Relaxed structures from a DFT study of Ru on Al's site in ScAl7N8 (Cm)

They can include metastable forms and reference structures, such as a clean host or a free molecule. Learned potentials proposed many of the starting structures, and made any amorphous part.

A periodic cell (Al27N32RuSc4, charge +5), relaxed in r2SCAN:
64
Lattice="-5.0116 6.3218 5.4805 5.0116 6.3218 -5.4805 -5.0257 6.3218 -5.484" pbc="T T T"
Al 0.065 10.924 -8.288
Al -2.511 9.466 -7.36
N -0.635 9.476 -7.416
Al -2.577 12.618 -7.31
N -0.525 12.692 -7.344
Al -2.692 15.796 -7.316
Al 0.041 6.301 -5.461
N 2.021 6.31 -5.469
N -3.023 9.474 -5.477
Sc 0 9.489 -5.493
N 2.094 9.455 -5.48
Al -4.922 9.579 -5.545
N -2.943 12.63 -5.494
Al -4.978 15.778 -5.451
N -2.998 15.796 -5.472
Al -2.414 7.87 -4.694
Al -2.446 11.069 -4.551
N -0.577 7.799 -4.498
Al 2.389 7.891 -4.544
N -5.6 10.932 -4.481
N -0.576 11.156 -4.5
Al -2.469 14.195 -4.53
N -5.596 14.312 -4.487
N -5.604 17.282 -4.522
N -5.582 8.06 -4.429
Al -4.926 11.155 -2.782
N -3.081 4.704 -2.729
Al 0.028 4.745 -2.747
N 1.943 4.745 -2.731
Ru -4.998 7.903 -2.737
N -3.173 7.919 -2.735
Al 0.008 7.868 -2.735
N 1.938 7.874 -2.726
N -3.061 11.039 -2.734
Al 0.034 11.075 -2.74
Al -4.982 14.229 -2.729
N -3.081 14.22 -2.734
N -5.613 9.445 -2.043
N -0.633 6.312 -1.937
N -0.613 12.63 -1.95
Al -2.494 12.657 -1.854
Al -2.432 3.117 -1.837
N -0.516 3.144 -1.826
Al -2.468 6.181 -1.774
N -0.502 9.467 -1.827
Al -2.375 9.595 -1.75
Al -7.465 12.633 -1.842
N -5.539 12.622 -1.809
N -3.017 6.3 0.021
Sc -0.009 6.329 0.01
Sc -5.047 9.486 0.032
N -2.976 9.467 -0.005
N -8 12.63 -0.011
Sc -0.028 12.608 -0.04
Al -4.923 6.326 0.148
Al -2.471 11.031 0.945
Al -7.477 11.08 0.937
Al -2.459 4.696 0.958
N -5.592 7.82 0.992
Al -2.452 7.913 0.95
N -5.594 11.152 0.984
N -3.06 4.733 2.755
Al -4.955 7.876 2.75
N -3.058 7.872 2.751

A periodic cell (Al27N32RuSc4, charge +4, atomic moments summing to 0.8 μB), relaxed in r2SCAN:
64
Lattice="-5.0116 6.3218 5.4805 5.0116 6.3218 -5.4805 -5.0257 6.3218 -5.484" pbc="T T T"
Al 0.061 10.935 -8.287
Al -2.509 9.465 -7.35
N -0.633 9.476 -7.422
Al -2.562 12.614 -7.307
N -0.509 12.661 -7.326
Al -2.665 15.799 -7.319
Al 0.041 6.303 -5.46
N 2.01 6.311 -5.47
N -3.022 9.474 -5.473
Sc -0.004 9.481 -5.496
N 2.083 9.458 -5.48
Al -4.925 9.566 -5.531
N -2.943 12.634 -5.491
Al -4.978 15.781 -5.457
N -3.01 15.794 -5.474
Al -2.427 7.867 -4.661
N -0.582 7.795 -4.497
Al 2.411 7.894 -4.546
N -5.601 10.934 -4.477
Al -2.444 11.071 -4.547
N -0.573 11.149 -4.502
Al -2.467 14.202 -4.53
N -5.596 14.308 -4.495
N -5.603 17.285 -4.526
N -5.613 8.065 -4.441
Al -4.926 11.144 -2.773
N -3.078 4.705 -2.732
Al 0.03 4.742 -2.747
N 1.946 4.744 -2.73
Ru -5.008 7.897 -2.733
N -3.143 7.914 -2.739
Al 0.012 7.869 -2.738
N 1.943 7.871 -2.724
N -3.058 11.042 -2.731
Al 0.033 11.076 -2.74
Al -4.979 14.23 -2.735
N -3.077 14.224 -2.732
N -5.647 9.461 -2.043
N -0.631 6.312 -1.939
N -0.611 12.635 -1.945
Al -2.492 12.655 -1.851
Al -2.429 3.123 -1.83
N -0.513 3.15 -1.821
Al -2.474 6.201 -1.786
N -0.508 9.466 -1.83
Al -2.389 9.569 -1.764
Al -7.462 12.635 -1.84
N -5.54 12.626 -1.813
N -3.016 6.304 0.02
Sc -0.008 6.324 0.009
Sc -5.04 9.486 0.021
N -2.975 9.471 -0.003
N -7.998 12.627 -0.011
Sc -0.022 12.618 -0.036
Al -4.931 6.324 0.138
Al -2.468 11.035 0.94
Al -7.476 11.073 0.932
Al -2.465 4.695 0.956
N -5.588 7.823 0.99
Al -2.451 7.916 0.952
N -5.593 11.146 0.981
N -3.065 4.738 2.755
Al -4.957 7.881 2.751
N -3.06 7.874 2.751

A periodic cell (Al27N32RuSc4, charge -5), relaxed in r2SCAN:
64
Lattice="-5.0116 6.3218 5.4805 5.0116 6.3218 -5.4805 -5.0257 6.3218 -5.484" pbc="T T T"
Al 0.047 11.027 -8.279
N -0.627 9.34 -7.548
Al -2.47 9.529 -7.384
Al -2.506 15.724 -7.369
Al -2.31 12.709 -7.345
N -0.664 11.818 -6.837
Sc -0.054 9.713 -5.616
N -2.907 6.332 -5.492
N 1.982 6.317 -5.464
Al -4.968 9.521 -5.466
N -2.999 9.548 -5.52
N 2.023 9.536 -5.509
N -3.004 12.674 -5.474
Al -4.96 15.773 -5.471
N -3.017 15.78 -5.473
Sc -5.005 6.371 -5.183
N -0.518 7.89 -4.697
Al -2.392 7.945 -4.624
N -5.687 8.125 -4.585
Al 2.514 7.945 -4.494
N -5.58 11.02 -4.536
Al -2.43 11.143 -4.535
Al -2.456 14.189 -4.534
N -5.581 14.269 -4.544
N -5.645 17.181 -4.532
N -0.587 11.196 -4.296
N -3.034 4.645 -2.798
Al 0.015 4.765 -2.81
N 1.907 4.764 -2.766
Al -0.216 7.926 -2.821
N 1.706 7.941 -2.773
N -2.633 8.042 -2.833
Al -4.972 11.047 -2.776
Al -4.956 14.166 -2.785
N -3.066 11.102 -2.712
N -3.055 14.21 -2.707
Al 0.064 11.115 -2.611
Ru -5.212 7.414 -2.396
N -0.717 6.277 -2.035
N -5.702 9.606 -2.005
Al -2.747 6.402 -1.937
N -5.535 12.624 -1.874
Al -2.42 3.161 -1.826
N -0.507 3.192 -1.828
Al -2.408 9.527 -1.832
N -0.502 9.541 -1.763
Al -7.442 12.638 -1.831
Al -2.438 12.655 -1.796
N -0.564 12.668 -1.765
Sc -5.042 9.277 -0.155
Sc -0.032 6.317 -0.142
Al -4.96 6.385 0.043
N -2.952 9.468 -0.016
Al -4.964 12.643 -0.032
N -2.973 6.317 0.06
Al -2.441 7.913 0.928
Al -2.479 11.035 0.933
Al -7.416 11.059 0.9
N -5.55 11.11 0.884
Al -2.446 4.734 0.95
N -5.624 7.787 1.147
N -3.057 4.77 2.768
Al -4.966 7.878 2.843
N -3.062 7.891 2.756

A periodic cell (Al27N32RuSc4, charge -4, atomic moments summing to 0.8 μB), relaxed in r2SCAN:
64
Lattice="-5.0116 6.3218 5.4805 5.0116 6.3218 -5.4805 -5.0257 6.3218 -5.484" pbc="T T T"
Al 0.061 10.945 -8.255
N -0.634 9.344 -7.51
Al -2.488 9.515 -7.373
Al -2.335 12.712 -7.357
Al -2.523 15.746 -7.375
N -0.606 11.944 -6.908
Sc -0.044 9.645 -5.575
N -2.921 6.335 -5.488
N 1.989 6.32 -5.461
Al -4.969 9.529 -5.473
N -3.005 9.542 -5.514
N 2.029 9.533 -5.509
N -2.987 12.669 -5.484
Al -4.961 15.788 -5.465
N -3.015 15.782 -5.474
Sc -5.017 6.386 -5.228
N -0.53 7.864 -4.668
Al -2.406 7.939 -4.607
N -5.683 8.132 -4.582
Al 2.515 7.948 -4.489
N -5.578 11.03 -4.543
Al -2.448 11.131 -4.533
Al -2.457 14.188 -4.538
N -5.583 14.285 -4.535
N -5.631 17.206 -4.506
N -0.595 11.17 -4.318
N -3.039 4.661 -2.794
Al 0.023 4.762 -2.808
N 1.917 4.762 -2.759
Al -0.196 7.919 -2.805
N 1.71 7.945 -2.766
N -2.66 8.026 -2.813
Al -4.975 11.052 -2.78
Al -4.962 14.168 -2.777
N -3.07 11.099 -2.714
N -3.056 14.219 -2.712
Al 0.056 11.109 -2.62
Ru -5.232 7.433 -2.44
N -0.703 6.274 -2.022
N -5.713 9.603 -2.017
Al -2.686 6.39 -1.923
N -5.538 12.626 -1.866
Al -2.416 3.164 -1.827
N -0.507 3.186 -1.839
Al -2.411 9.525 -1.833
N -0.506 9.54 -1.762
Al -7.447 12.641 -1.829
Al -2.45 12.656 -1.802
N -0.572 12.669 -1.79
Sc -5.041 9.308 -0.168
Sc -0.016 6.332 -0.128
N -2.953 9.472 -0.015
Al -4.961 12.635 -0.027
Al -4.943 6.312 0.111
N -2.986 6.324 0.051
Al -2.439 4.737 0.945
Al -2.442 7.919 0.93
Al -2.476 11.037 0.936
Al -7.422 11.063 0.896
N -5.551 11.103 0.888
N -5.612 7.777 1.1
N -3.066 4.779 2.757
Al -4.969 7.881 2.816
N -3.065 7.89 2.752

A periodic cell (Al27N32RuSc4, charge -3, atomic moments summing to 1.8 μB), relaxed in r2SCAN:
64
Lattice="-5.0116 6.3218 5.4805 5.0116 6.3218 -5.4805 -5.0257 6.3218 -5.484" pbc="T T T"
Al 0.03 11.019 -8.139
N -0.664 9.47 -7.396
Al -2.525 9.455 -7.286
Al -2.446 12.625 -7.277
N -0.542 12.625 -7.271
Al -2.524 15.797 -7.3
Sc 0.04 9.218 -5.479
N -3.041 15.793 -5.461
N 2.523 6.285 -5.391
Al -4.981 9.45 -5.426
N -3.054 9.46 -5.446
N 2.128 9.461 -5.448
Sc -4.992 12.631 -5.362
N -2.915 12.622 -5.446
Al -4.968 15.789 -5.411
Al -2.54 7.839 -4.488
Al 2.598 7.901 -4.5
N -5.605 10.918 -4.496
Al -2.416 11.024 -4.528
N -0.545 11.07 -4.536
Al -2.411 14.226 -4.547
N -5.594 14.33 -4.463
N -5.537 8.013 -4.409
N -5.525 17.234 -4.41
N -0.74 7.841 -4.279
Al 0.011 11.042 -2.758
N -3.028 14.266 -2.766
Al 0.016 4.744 -2.662
N 1.935 4.738 -2.679
Al -4.987 7.908 -2.659
Al 0.015 7.857 -2.653
N 1.935 7.868 -2.687
Al -4.992 11.016 -2.726
N -3.061 11.013 -2.726
Al -4.964 14.211 -2.656
N -3.096 4.727 -2.636
N -3.103 7.895 -2.627
N -5.718 12.601 -2.146
N -0.623 12.623 -2.022
N -5.667 9.469 -1.909
Al -2.417 3.145 -1.796
N -0.512 3.117 -1.768
Al -2.488 6.308 -1.775
N -0.601 6.299 -1.803
Al -2.423 9.473 -1.781
N -0.518 9.487 -1.757
Al -7.534 12.62 -1.82
Al -2.559 12.656 -1.799
Ru -4.737 12.7 -0.222
N -2.907 9.478 0.048
Sc -4.999 9.637 0.033
N -8.074 12.626 0.003
Sc -0.197 12.624 -0.001
Al -4.974 6.287 0.052
N -3.02 6.308 0.07
N -5.55 7.83 0.944
Al -2.458 4.7 0.97
Al -2.447 7.91 0.986
Al -2.389 11.013 1.008
Al -7.541 11.092 0.988
N -5.736 11.055 1.184
Al -4.997 7.877 2.727
N -3.111 4.705 2.759
N -3.108 7.899 2.77

A periodic cell (Al27N32RuSc4, charge -4, atomic moments summing to 1 μB), relaxed in r2SCAN:
64
Lattice="-5.0116 6.3218 5.4805 5.0116 6.3218 -5.4805 -5.0257 6.3218 -5.484" pbc="T T T"
Al 0.008 11.043 -8.176
N -0.691 9.503 -7.425
Al -2.551 9.478 -7.333
Al -2.464 12.657 -7.33
N -0.56 12.655 -7.316
Al -2.55 15.834 -7.334
Sc 0.05 9.26 -5.521
N -3.081 9.491 -5.503
N 2.14 9.516 -5.48
N -2.925 12.655 -5.501
N -3.082 15.821 -5.504
N 2.535 6.328 -5.398
Al -5.002 9.503 -5.442
Sc -5.001 12.657 -5.391
Al -5.001 15.805 -5.438
Al -2.418 11.045 -4.597
N -0.549 11.111 -4.593
Al -2.421 14.265 -4.598
Al -2.564 7.876 -4.534
Al 2.582 7.948 -4.538
N -5.591 10.97 -4.476
N -5.596 14.34 -4.471
N -5.552 8.056 -4.444
N -5.548 17.254 -4.441
N -0.771 7.917 -4.327
N -3.022 11.008 -2.817
Al -0.031 11.073 -2.801
N -3.021 14.305 -2.819
N -3.12 4.757 -2.669
Al -0.007 4.779 -2.709
N 1.913 4.766 -2.728
Al -5.009 7.947 -2.697
N -3.125 7.914 -2.666
Al -0.009 7.891 -2.708
N 1.912 7.903 -2.727
Al -4.965 11.101 -2.629
Al -4.963 14.21 -2.62
N -5.831 12.653 -2.167
N -0.658 12.655 -2.06
N -5.701 9.491 -1.945
Al -2.428 3.176 -1.836
N -0.529 3.16 -1.796
Al -2.506 6.335 -1.811
N -0.619 6.334 -1.845
Al -2.431 9.494 -1.833
N -0.531 9.509 -1.792
Al -7.61 12.655 -1.846
Al -2.632 12.657 -1.824
Ru -4.674 12.671 -0.308
Al -4.982 6.332 0.011
N -3.025 6.334 0.036
N -2.882 9.477 0.004
Sc -4.971 9.719 -0.039
N -8.122 12.658 -0.019
Sc -0.252 12.654 -0.034
N -5.563 7.875 0.887
Al -2.42 11.035 0.949
Al -7.572 11.116 0.944
Al -2.444 4.741 0.962
Al -2.449 7.928 0.962
N -5.777 11.07 1.15
N -3.157 4.734 2.724
Al -5.044 7.915 2.68
N -3.158 7.934 2.727

A periodic cell (Al27N32RuSc4, charge -4, atomic moments summing to 0.8 μB), relaxed in r2SCAN:
64
Lattice="-5.0116 6.3218 5.4805 5.0116 6.3218 -5.4805 -5.0257 6.3218 -5.484" pbc="T T T"
Al -0.006 11.041 -8.136
N -0.635 9.462 -7.361
Al -2.507 9.469 -7.257
Al -2.426 12.663 -7.25
N -0.535 12.664 -7.26
N -3.127 6.343 -5.493
N 2.15 9.517 -5.453
Sc 0.059 9.251 -5.438
Al -5.019 9.495 -5.444
N -3.09 9.496 -5.441
Sc -4.989 12.663 -5.396
N -2.909 12.663 -5.422
Al -5.022 15.832 -5.442
N -3.094 15.829 -5.445
Ru 0.51 6.338 -5.189
N -0.544 11.1 -4.552
Al -2.623 7.868 -4.501
Al 2.524 7.904 -4.486
N -5.59 10.97 -4.487
Al -2.423 11.047 -4.54
Al -2.424 14.28 -4.542
N -5.592 14.356 -4.487
N -5.573 8.058 -4.408
N -5.573 17.27 -4.407
N -0.839 7.871 -4.335
Al 0.081 4.89 -2.78
Al 0.076 7.801 -2.77
Al 0.043 11.064 -2.777
Al -5.016 7.963 -2.656
N -3.052 11.046 -2.74
Al -4.987 11.092 -2.704
Al -4.987 14.233 -2.704
N -3.052 14.284 -2.742
N 2.003 4.747 -2.605
N -3.137 4.759 -2.633
N -3.135 7.926 -2.631
N 2 7.935 -2.607
N -5.68 12.663 -2.096
N -0.574 12.663 -2.092
N -5.646 9.541 -1.88
Al -2.476 12.666 -1.889
Al -2.408 3.197 -1.802
N -0.504 3.187 -1.814
Al -2.507 6.341 -1.785
N -0.628 6.341 -1.815
Al -7.518 9.535 -1.779
Al -2.409 9.488 -1.801
N -0.504 9.497 -1.815
Al -7.49 12.663 -1.801
N -2.41 12.665 -0.054
N -2.862 9.488 0.029
Sc -4.955 9.751 0.045
Sc -0.254 12.664 -0.024
Al -4.976 6.341 0.056
N -3.025 6.342 0.075
N -5.556 7.903 0.929
Al -2.438 4.741 0.977
Al -2.44 7.941 0.979
Al -7.64 11.136 0.976
Al -2.489 11.103 0.995
N -5.858 11.131 1.143
Al -4.971 7.942 2.705
N -3.085 4.747 2.765
N -3.086 7.935 2.767

A periodic cell (Al55N64RuSc8, charge -1, atomic moments summing to 3.5 μB), relaxed in r2SCAN:
128
Lattice="-10.0372 -6.3218 -0.0035 10.0372 -6.3218 0.0035 0.0141 -6.3218 10.9645" pbc="T T T"
N -2.956 -9.481 0.005
Al 0.027 -9.489 0.028
N 1.961 -9.487 0.008
Sc -5.043 -9.436 0.005
Ru -4.872 -6.321 0.016
N 2.005 -6.322 0.007
Al 5.026 -6.322 0.031
N 6.985 -6.322 0.023
Sc -5.043 -3.208 0.006
N -2.956 -3.163 0.005
Al 0.027 -3.155 0.028
N 1.961 -3.157 0.009
Al -2.483 -11.048 0.942
Al 2.521 -7.887 0.94
Al 7.555 -7.918 0.946
Al 2.52 -4.757 0.94
Al 2.5 -11.075 0.961
N -0.597 -10.977 0.992
N -0.545 -8.033 1.022
Al -7.537 -7.89 0.957
Al -2.428 -7.933 0.951
N 4.414 -7.815 0.98
N 4.414 -4.829 0.98
Al -2.427 -4.711 0.951
N -0.545 -4.611 1.021
N -0.597 -1.667 0.992
N -5.707 -7.909 1.12
N -5.708 -4.734 1.121
Al 5.028 -7.891 2.744
Al 5.028 -4.752 2.744
N -3.096 -11.075 2.753
N 1.901 -11.052 2.781
Al 0.005 -11.049 2.757
N -8.136 -7.914 2.778
Al -4.989 -7.887 2.792
N -3.079 -7.886 2.758
Al 0.043 -7.929 2.766
N 1.946 -7.92 2.772
N 6.941 -7.891 2.757
Al -4.989 -4.756 2.792
N -3.078 -4.758 2.757
Al 0.043 -4.715 2.765
N 1.946 -4.725 2.772
Al 0.005 -1.595 2.757
N 4.392 -6.322 3.547
Al 2.494 -12.644 3.65
Al -2.521 -9.482 3.641
N -0.641 -9.486 3.557
Al 7.517 -9.484 3.644
N -5.655 -6.322 3.583
Al 2.511 -6.322 3.65
N -0.64 -3.159 3.557
Al -2.462 -12.644 3.655
N -0.55 -12.644 3.667
Al -7.457 -9.476 3.659
N -5.542 -9.489 3.69
Al 2.58 -9.49 3.662
N 4.495 -9.477 3.693
Al -2.436 -6.322 3.656
N -0.517 -6.322 3.67
N -2.964 -12.644 5.479
Al 0.026 -12.644 5.507
N 1.978 -12.644 5.507
Sc 5.021 -12.644 5.506
N -7.975 -9.48 5.481
Al -4.985 -9.474 5.515
N -3.033 -9.477 5.498
Sc -0.004 -9.479 5.483
N 2.063 -9.486 5.484
Al 5.053 -9.491 5.518
N 7.005 -9.489 5.501
Sc 10.033 -9.487 5.486
N -2.947 -6.322 5.481
Al 0.033 -6.322 5.52
N 1.988 -6.322 5.507
Sc 4.999 -6.322 5.491
Al -2.47 -14.213 6.419
Al 2.552 -14.239 6.43
Al -2.47 -11.075 6.419
Al 7.567 -11.079 6.436
Al -7.484 -11.043 6.431
Al 2.552 -11.048 6.429
N -5.605 -10.949 6.446
N 4.432 -8.016 6.449
Al -2.471 -7.887 6.433
Al 2.553 -7.923 6.434
N -0.587 -14.135 6.457
N -0.587 -11.152 6.458
N 4.433 -10.973 6.482
N -5.604 -7.992 6.479
N -0.59 -7.808 6.475
N -0.59 -4.836 6.474
N -3.068 -14.239 8.228
Al 0.049 -14.216 8.213
N 1.948 -14.216 8.235
N -8.117 -11.068 8.231
Al 0.049 -11.072 8.213
N 1.948 -11.072 8.234
Al -4.987 -11.039 8.207
N -3.068 -11.049 8.228
Al 5.039 -11.042 8.246
N 6.952 -11.047 8.247
Al -4.998 -7.923 8.243
N -3.086 -7.919 8.244
Al 0.023 -7.886 8.234
N 1.92 -7.899 8.235
Al 5.05 -7.927 8.21
Al 0.023 -4.758 8.234
N -5.604 -12.644 8.914
N -0.569 -12.644 8.967
N -5.651 -9.488 9.024
N 4.386 -9.478 9.027
N -0.643 -6.322 9.022
Al -2.439 -15.798 9.146
N -0.523 -15.8 9.143
Al 2.507 -15.81 9.126
Al -7.462 -12.644 9.118
Al -2.445 -12.644 9.084
N 4.48 -12.643 9.149
Al 7.514 -12.644 9.131
Al -2.439 -9.49 9.146
N -0.524 -9.487 9.143
Al 2.507 -9.479 9.126
Al 2.553 -12.644 9.158
N -7.986 -12.644 10.953
N -2.648 -12.644 10.961
Sc -0.114 -12.644 10.96
Sc 10.023 -12.644 10.958

A periodic cell (Al55N64RuSc8, charge +1), relaxed in r2SCAN:
128
Lattice="-10.0372 -6.3218 -0.0035 10.0372 -6.3218 0.0035 0.0141 -6.3218 10.9645" pbc="T T T"
N -2.923 -9.491 0.002
Al 0.023 -9.474 0.022
N 1.979 -9.471 0.015
Ru -5.321 -6.323 0
N -3.089 -6.321 0.017
N 2.085 -6.322 0
Al 5.068 -6.322 0.027
N 7.016 -6.322 0.02
N -2.923 -3.152 0.002
Al 0.023 -3.17 0.022
N 1.98 -3.174 0.016
Al -2.434 -11.062 0.942
Al -2.477 -7.904 0.944
Al 2.566 -7.881 0.947
Al 7.603 -7.903 0.946
Al 2.566 -4.764 0.948
Al -2.477 -4.739 0.944
N -0.539 -10.997 0.974
Al 2.512 -11.015 0.981
Al -7.525 -7.951 0.977
N -0.589 -7.99 0.985
N 4.452 -7.812 0.985
N 4.452 -4.832 0.985
N -0.589 -4.653 0.985
N -0.538 -1.645 0.973
N -5.635 -7.885 1.058
N -5.634 -4.759 1.058
Al -4.964 -11.084 2.743
Al 0.039 -7.919 2.745
Al 5.074 -7.883 2.746
Al 0.039 -4.725 2.745
N -3.054 -11.079 2.751
Al 0.035 -11.051 2.757
N 1.942 -11.049 2.772
Al -10.002 -7.915 2.753
N -8.096 -7.917 2.769
Al -4.934 -7.892 2.808
N -3.056 -7.889 2.766
N 1.952 -7.918 2.753
N 6.984 -7.887 2.755
Al -4.934 -4.752 2.807
N -3.056 -4.755 2.766
N 1.952 -4.727 2.754
N -0.608 -9.485 3.539
N -5.628 -6.322 3.541
N 4.412 -6.323 3.539
N -0.608 -3.158 3.539
Al -2.485 -9.488 3.642
Al 7.552 -9.479 3.645
Al 2.525 -6.322 3.64
Al -2.423 -12.644 3.664
N -0.508 -12.643 3.668
Al 2.521 -12.644 3.651
Al -7.446 -9.49 3.662
N -5.524 -9.487 3.662
Al 2.592 -9.476 3.665
N 4.514 -9.48 3.666
Al -2.41 -6.322 3.664
N -0.5 -6.322 3.666
N -2.939 -12.643 5.483
Al 0.059 -12.643 5.515
N 2.013 -12.643 5.501
Sc 5.026 -12.644 5.495
N -7.957 -9.478 5.478
Al -4.959 -9.478 5.508
N -3.009 -9.483 5.496
Sc 0.009 -9.481 5.48
N 2.081 -9.487 5.481
Al 5.078 -9.486 5.511
N 7.028 -9.482 5.5
N -2.942 -6.322 5.48
Al 0.055 -6.322 5.512
N 2.008 -6.322 5.499
Sc 5.027 -6.322 5.48
Sc 0.009 -3.162 5.48
Al -2.438 -14.208 6.423
Al 2.568 -14.239 6.433
Al -2.438 -11.079 6.423
Al 7.59 -11.08 6.429
Al -7.471 -11.042 6.413
Al 2.569 -11.048 6.433
Al -2.448 -7.885 6.426
Al 2.567 -7.924 6.417
N -0.558 -14.129 6.471
N -0.558 -11.157 6.471
N -5.588 -10.961 6.454
N 4.456 -10.967 6.48
N -5.581 -7.998 6.476
N 4.449 -8.005 6.458
N -0.566 -7.805 6.473
N -0.566 -4.838 6.473
N -3.054 -14.245 8.232
Al 0.045 -14.2 8.233
N 1.958 -14.208 8.244
Al -9.997 -11.074 8.225
N -8.09 -11.069 8.228
Al 0.045 -11.088 8.233
N 1.958 -11.08 8.244
Al 5.077 -11.05 8.236
N 6.986 -11.05 8.245
Al -4.939 -11.001 8.184
N -3.054 -11.042 8.233
Al 5.098 -7.964 8.188
Al -4.96 -7.916 8.232
N -3.051 -7.915 8.242
Al 0.04 -7.891 8.229
N 1.948 -7.898 8.231
N -5.55 -12.643 8.991
N -0.627 -12.644 9.039
N -5.625 -9.486 9.034
N 4.412 -9.479 9.038
Al -2.409 -15.804 9.136
N -0.501 -15.803 9.142
Al 2.521 -15.8 9.123
Al -7.457 -12.645 9.056
Al -2.52 -12.644 9.133
Al 2.603 -12.644 9.14
N 4.52 -12.644 9.147
Al 7.555 -12.644 9.136
Al -2.409 -9.483 9.136
N -0.501 -9.485 9.142
Al 2.521 -9.489 9.124
N -0.587 -6.322 9.053
Sc -9.925 -12.643 10.947
N -7.756 -12.644 10.956
Sc 0.027 -12.643 10.963
Sc -4.962 -9.452 10.953
Sc 5.075 -9.514 10.956

A periodic cell (Al55N64RuSc8, charge +3, atomic moments summing to 1.7 μB), relaxed in r2SCAN:
128
Lattice="-10.0372 -6.3218 -0.0035 10.0372 -6.3218 0.0035 0.0141 -6.3218 10.9645" pbc="T T T"
N -2.954 -9.487 0
Al 0.028 -9.468 0.019
N 2 -9.473 0.019
Ru -5.144 -6.322 0.002
N -3.185 -6.321 0.016
N 2.104 -6.322 0
Al 5.076 -6.322 0.023
N 7.03 -6.322 0.018
N -2.954 -3.156 0
Al 0.028 -3.175 0.018
N 2 -3.171 0.019
Al -2.443 -11.062 0.949
N -0.547 -10.969 0.981
Al 2.441 -11.042 0.966
Al -2.453 -7.972 0.979
N -0.596 -7.974 0.979
Al -7.596 -7.924 0.962
Al 2.574 -7.876 0.955
Al 7.594 -7.904 0.953
N -5.619 -7.784 1.028
N 4.459 -7.81 0.988
N -5.619 -4.86 1.029
Al 2.574 -4.769 0.956
N 4.459 -4.834 0.988
Al -2.453 -4.672 0.979
N -0.596 -4.669 0.978
N -0.547 -1.674 0.981
Al -4.962 -11.092 2.748
N 1.948 -7.915 2.749
N 1.948 -4.729 2.75
N -3.058 -11.078 2.752
Al 0.024 -11.044 2.762
N 1.946 -11.049 2.765
Al -10.012 -7.921 2.758
N -8.091 -7.917 2.762
N -3.074 -7.888 2.759
Al 0.041 -7.914 2.751
Al 5.076 -7.874 2.752
N 6.979 -7.888 2.756
N -3.074 -4.756 2.759
Al 0.041 -4.73 2.751
Al 5.093 -11.074 2.858
Al -4.944 -7.892 2.854
N -0.617 -9.476 3.539
N -5.643 -6.322 3.54
N 4.402 -6.322 3.539
N -0.617 -3.168 3.538
Al 2.516 -6.322 3.641
Al -2.425 -12.644 3.662
N -0.507 -12.644 3.667
Al 2.5 -12.644 3.658
Al -7.459 -9.495 3.662
N -5.535 -9.489 3.652
Al -2.491 -9.497 3.651
Al 2.578 -9.47 3.665
N 4.502 -9.477 3.656
Al 7.547 -9.469 3.654
Al -2.412 -6.322 3.674
N -0.511 -6.322 3.661
N -2.947 -12.643 5.481
Al 0.05 -12.644 5.519
N 2.006 -12.643 5.504
Sc 5.011 -12.643 5.51
N -7.96 -9.48 5.477
Al -4.97 -9.48 5.511
N -3.024 -9.483 5.495
Sc 0.005 -9.484 5.481
N 2.078 -9.485 5.48
Al 5.067 -9.484 5.514
N 7.014 -9.482 5.498
Sc 10.042 -9.481 5.485
N -2.956 -6.322 5.478
Al 0.049 -6.322 5.511
N 2.002 -6.322 5.497
Sc 5.021 -6.322 5.474
Al -2.446 -14.21 6.41
Al 2.559 -14.24 6.433
Al -2.446 -11.077 6.41
Al 7.585 -11.079 6.427
Al -7.487 -11.046 6.411
Al 2.56 -11.047 6.433
Al -2.453 -7.886 6.424
Al 2.551 -7.919 6.414
N -0.57 -14.128 6.478
N -0.57 -11.158 6.478
N -5.6 -10.97 6.465
N 4.448 -10.962 6.481
N -5.59 -8.003 6.478
N 4.437 -7.995 6.468
N -0.571 -7.809 6.467
N -0.571 -4.834 6.467
N -3.072 -14.245 8.235
Al 0.042 -14.203 8.232
N 1.95 -14.203 8.246
Al -10.005 -11.072 8.217
N -8.085 -11.066 8.233
Al 0.042 -11.084 8.232
N 1.95 -11.085 8.246
Al 5.077 -11.061 8.231
Al -4.947 -10.957 8.178
N -3.072 -11.043 8.235
N 6.981 -11.048 8.244
Al 5.09 -8.007 8.181
Al -4.961 -7.904 8.227
N -3.057 -7.918 8.24
Al 0.032 -7.894 8.221
N 1.952 -7.9 8.236
N -5.629 -9.47 9.043
N 4.408 -9.495 9.047
N -0.59 -6.322 9.031
Al -2.412 -15.814 9.135
N -0.504 -15.8 9.147
Al 2.514 -15.789 9.118
Al -7.533 -12.644 9.082
N -5.548 -12.643 9.099
Al -2.5 -12.644 9.052
N -0.641 -12.644 9.054
Al 2.611 -12.644 9.137
N 4.526 -12.643 9.15
Al 7.554 -12.644 9.123
Al -2.412 -9.474 9.135
N -0.503 -9.487 9.147
Al 2.514 -9.498 9.118
Sc 5.043 -15.766 10.958
N -7.855 -12.644 10.954
Sc 0.068 -12.644 10.959
Sc 5.043 -9.522 10.958
Sc 0.023 -6.322 10.952
